Relaxed surfaces of BaHfTe2 (P63/mmc)

Miller indices refer to the conventional cell with roughly a = 4.0 Å, c = 17.2 Å. A slab's termination, or an adsorbate's site, needn't be the most stable one. Unless it was free, the lattice is the bulk crystal's, which may come from another functional.

A (10-12) slab (8 Ba, 8 Hf and 16 Te atoms, net moment 0.8 μB), relaxed in r2SCAN+rVV10:
32
Lattice="4.0572 0 0 0 18.5755 0 0 0 28.81" pbc="T T F"
Te 2.029 2.376 8.808
Ba 0 8.645 9.045
Te 2.029 6.023 9.226
Te 2.029 11.215 9.251
Ba 2.029 17.601 9.26
Hf 0 4.104 10.011
Te 2.029 14.353 10.679
Hf 0 12.164 11.109
Te 0 0.342 11.689
Hf 2.029 2.36 11.718
Te 0 9.506 12.445
Ba 2.029 6.655 12.531
Ba 0 15.887 12.815
Te 0 3.979 13.031
Te 0 12.714 13.943
Hf 2.029 10.628 14.328
Hf 0 1.301 14.482
Te 2.029 17.791 14.867
Te 2.029 7.95 15.779
Ba 2.029 14.618 15.995
Ba 0 5.274 16.279
Te 2.029 2.423 16.365
Hf 0 9.569 17.092
Te 2.029 11.587 17.121
Hf 2.029 18.341 17.701
Te 0 16.152 18.131
Hf 2.029 7.826 18.799
Ba 0 12.904 19.55
Te 0 0.715 19.559
Te 0 5.906 19.584
Ba 2.029 3.284 19.765
Te 0 9.554 20.002

A (10-12) slab (8 Ba, 8 Hf and 16 Te atoms, net moment 1.6 μB), relaxed in r2SCAN+rVV10 with the first 12 atoms held:
32
Lattice="4.0572 0 0 0 18.5755 0 0 0 27.7258" pbc="T T F"
Hf 0 9.279 11.567
Hf 2.029 18.567 11.567
Te 0 16.486 11.982
Te 0 6.755 13.066
Ba 2.029 3.971 13.193
Ba 0 13.259 13.193
Te 0 1.187 13.321
Te 0 10.031 14.405
Hf 2.029 7.95 14.82
Hf 0 17.238 14.82
Te 2.029 15.157 15.234
Te 2.029 5.426 16.318
Te 0 12.799 7.883
Te 2.029 18.494 8.67
Hf 2.029 11.174 8.95
Ba 2.029 15.18 9.404
Te 2.029 8.483 9.533
Ba 0 5.932 9.594
Te 2.029 3.507 9.753
Hf 0 1.559 10.035
Te 2.029 11.326 11.647
Te 2.029 18.515 16.503
Ba 0 2.673 16.6
Ba 2.029 11.928 16.585
Hf 0 6.58 17.869
Te 2.029 8.682 17.901
Hf 2.029 16.046 17.994
Te 0 13.888 18.547
Te 0 4.29 19.608
Te 0 17.351 19.681
Ba 0 10.687 20.039
Ba 2.029 1.432 20.051
